Relaxed point defects in AgInSi2O6 (C2/c)

Each is one defect in a periodic cell, named by the atoms that it adds and removes. Nearby atoms may have rearranged, and its site needn't be the most stable one. Unless it was free, the lattice is the bulk crystal's, which may come from another functional.

B in place of one Si atom (Ag8BIn8O48Si15, charge -1), loosely relaxed in r2SCAN:
80
Lattice="-9.9892 0 0.0136 -1.5605 9.2821 5.1557 1.5605 9.2821 -5.1557" pbc="T T T"
O -5.052 9.448 -5.029
O -7.35 9.962 -4.378
In -8.728 8.332 -3.872
B -5.925 10.072 -3.946
Ag -4.068 7.545 -3.765
Si -1.736 10.05 -3.821
O -0.311 6.908 -3.59
O -5.501 11.409 -3.64
O -0.17 9.972 -3.348
O -7.667 4.826 -2.586
O -5.771 9.226 -2.643
O -2.631 9.364 -2.62
O -0.771 4.563 -2.503
O -0.774 13.794 -2.494
O -3.235 3.935 -1.808
O -8.217 8.611 -1.807
O -3.272 13.237 -1.805
O -3.011 6.99 -1.572
O -8.048 11.666 -1.532
Si -6.622 8.573 -1.408
Ag -4.715 11.072 -1.373
Si -1.675 3.85 -1.316
In -4.59 5.627 -1.255
Ag -9.545 6.513 -1.294
In -9.595 10.277 -1.277
Si -1.715 13.12 -1.322
In -4.607 14.964 -1.269
Ag 0.362 15.758 -1.282
Si -7.536 3.874 -1.239
Si -2.505 8.469 -1.239
Si -7.531 13.138 -1.211
O -1.133 2.379 -1.015
O -6.075 7.105 -1.026
O -1.182 11.649 -0.98
O -6.14 16.359 -0.964
O -5.984 3.972 -0.74
O -0.947 8.584 -0.747
O -5.969 13.269 -0.745
O -3.436 18.448 -0.056
O -8.468 4.508 -0.031
O -3.429 9.136 -0.048
O -6.519 9.421 0.038
O -8.452 13.787 -0.01
O -1.549 4.717 0.083
O -1.566 14.017 0.065
O -4.043 5.266 0.789
O -9.005 9.945 0.772
O -4.021 14.642 0.78
O -3.83 11.523 0.922
O -3.838 2.239 1.012
O -8.83 6.879 1.002
O -8.797 16.171 0.96
Ag -10.159 2.719 1.264
In -5.492 3.506 1.324
Si -2.483 5.387 1.265
Ag -5.408 7.427 1.272
In -10.379 8.266 1.322
Si -7.444 10.066 1.251
Si -3.298 10.064 1.317
Ag -0.407 12.078 1.271
In -5.358 12.919 1.291
Si -2.459 14.736 1.259
Si -8.323 5.407 1.358
Si -8.294 14.71 1.354
O -1.952 6.866 1.59
O -6.922 11.543 1.589
O -6.767 5.28 1.838
O -1.745 9.959 1.823
O -6.74 14.584 1.843
O -4.229 9.421 2.519
O -9.25 4.754 2.558
O -7.328 9.204 2.668
O -9.796 8.6 3.352
O -4.602 7.046 3.53
O -9.616 11.71 3.486
Si -4.077 8.516 3.898
Si -8.249 8.561 3.907
In -11.098 10.285 3.915
Ag -6.236 11.12 3.909
O -2.519 8.613 4.382

B in place of one Si atom (Ag8BIn8O48Si15, charge +1, atomic moments summing to 1.9 μB), loosely relaxed in r2SCAN:
80
Lattice="-9.9892 0 0.0136 -1.5605 9.2821 5.1557 1.5605 9.2821 -5.1557" pbc="T T T"
O -5.051 9.467 -4.995
O -7.325 10.001 -4.341
In -8.741 8.327 -3.862
B -5.895 10.04 -3.896
Ag -3.972 7.483 -3.803
Si -1.744 10.048 -3.822
O -0.29 6.875 -3.52
O -5.422 11.367 -3.506
O -0.178 9.972 -3.338
O -7.662 4.853 -2.577
O -5.738 9.228 -2.601
O -2.647 9.428 -2.591
O -0.77 13.75 -2.519
O -3.201 3.912 -1.804
O -8.197 8.616 -1.807
O -3.265 13.195 -1.803
O -3.031 7.01 -1.678
O -8.082 11.702 -1.64
Si -6.616 8.578 -1.363
Ag -4.706 11.143 -1.427
Si -7.534 3.878 -1.251
Si -1.641 3.868 -1.291
In -4.574 5.623 -1.268
Ag -9.536 6.544 -1.3
Si -2.509 8.468 -1.253
In -9.596 10.264 -1.265
Si -1.694 13.115 -1.317
In -4.597 14.959 -1.268
Ag 0.362 15.79 -1.269
Si -7.539 13.156 -1.233
O -6.043 7.123 -0.973
O -1.062 2.425 -0.878
O -1.157 11.655 -0.924
O -6.109 16.382 -0.88
O -5.967 13.23 -0.765
O -5.979 3.961 -0.741
O -0.952 8.565 -0.748
O -8.452 4.461 -0.01
O -3.439 9.055 -0.031
O -8.444 13.758 0
O -1.552 14.048 0.042
O -3.442 18.406 -0.03
O -1.528 4.793 0.067
O -6.511 9.461 0.05
O -4.017 5.305 0.78
O -8.995 9.96 0.782
O -3.917 11.448 0.777
O -4.005 14.627 0.776
O -3.855 2.225 0.949
O -8.842 6.87 0.927
O -8.812 16.164 0.918
Ag -10.176 2.673 1.279
In -5.427 3.579 1.293
Si -8.32 5.413 1.341
Si -2.458 5.402 1.28
Ag -5.397 7.399 1.276
In -10.373 8.28 1.327
Si -3.322 10.037 1.29
Si -7.436 10.067 1.283
Ag -0.391 12.051 1.273
In -5.356 12.921 1.296
Si -8.295 14.71 1.345
Si -2.44 14.712 1.265
O -1.921 6.866 1.671
O -6.905 11.536 1.659
O -6.761 5.297 1.838
O -1.767 9.99 1.814
O -6.734 14.599 1.836
O -4.232 9.468 2.543
O -9.243 4.805 2.563
O -2.308 13.78 2.631
O -7.323 9.184 2.685
O -9.785 8.599 3.371
O -4.616 7.064 3.481
O -9.62 11.715 3.46
Si -4.083 8.524 3.899
Si -8.239 8.572 3.935
In -11.092 10.276 3.902
Ag -6.177 11.148 3.89
O -2.521 8.62 4.395

B in place of one Si atom (Ag8BIn8O48Si15, atomic moments summing to 0.9 μB), loosely relaxed in r2SCAN:
80
Lattice="-9.9892 0 0.0136 -1.5605 9.2821 5.1557 1.5605 9.2821 -5.1557" pbc="T T T"
O -5.056 9.444 -5.001
O -7.331 9.986 -4.35
In -8.749 8.316 -3.867
B -5.912 10.043 -3.918
Ag -4.055 7.552 -3.773
Si -1.739 10.046 -3.82
O -0.315 6.887 -3.571
O -5.435 11.373 -3.549
O -0.173 9.962 -3.344
O -7.669 4.836 -2.584
O -5.74 9.246 -2.596
O -2.641 9.37 -2.617
O -0.79 13.788 -2.503
O -3.219 3.91 -1.804
O -8.203 8.623 -1.812
O -3.284 13.204 -1.803
O -2.993 6.969 -1.618
O -8.075 11.69 -1.594
Si -6.626 8.578 -1.369
Ag -4.72 11.143 -1.438
Si -1.661 3.854 -1.298
In -4.576 5.626 -1.273
Ag -9.546 6.511 -1.298
Si -2.499 8.447 -1.253
In 0.386 10.273 -1.281
Si -1.714 13.109 -1.323
In -4.613 14.965 -1.259
Ag 0.361 15.768 -1.277
Si -7.538 3.876 -1.245
Si -7.544 13.153 -1.223
O -6.051 7.12 -1.001
O -1.187 11.638 -0.977
O -1.1 2.396 -0.936
O -6.143 16.366 -0.939
O -0.946 8.575 -0.753
O -5.973 13.239 -0.761
O -5.983 3.97 -0.743
O -3.441 9.075 -0.059
O -3.442 18.441 -0.053
O -8.454 4.485 -0.012
O -8.453 13.788 -0.009
O -1.542 4.744 0.083
O -6.519 9.443 0.054
O -1.574 14.015 0.054
O -4.032 5.293 0.777
O -9.008 9.951 0.776
O -3.925 11.453 0.791
O -4.024 14.623 0.779
O -3.843 2.236 1.008
O -8.827 6.886 0.975
O -8.795 16.182 0.958
Ag -10.167 2.69 1.269
In -5.433 3.574 1.289
Si -2.473 5.403 1.271
Ag -5.415 7.403 1.279
In -10.379 8.276 1.321
Si -3.324 10.036 1.278
Si -7.452 10.076 1.27
Ag -0.391 12.082 1.267
In -5.371 12.916 1.299
Si -2.46 14.716 1.261
Si -8.321 5.419 1.352
Si -8.297 14.716 1.352
O -1.944 6.878 1.615
O -6.941 11.557 1.606
O -6.763 5.288 1.843
O -1.772 9.983 1.8
O -6.739 14.593 1.839
O -4.234 9.441 2.52
O -9.249 4.783 2.558
O -2.328 13.802 2.639
O -7.332 9.209 2.683
O -9.802 8.609 3.362
O -4.62 7.059 3.506
O -9.614 11.705 3.498
Si -4.083 8.524 3.893
Si -8.254 8.564 3.914
In -11.104 10.282 3.892
Ag -6.21 11.118 3.902
O -2.522 8.62 4.386
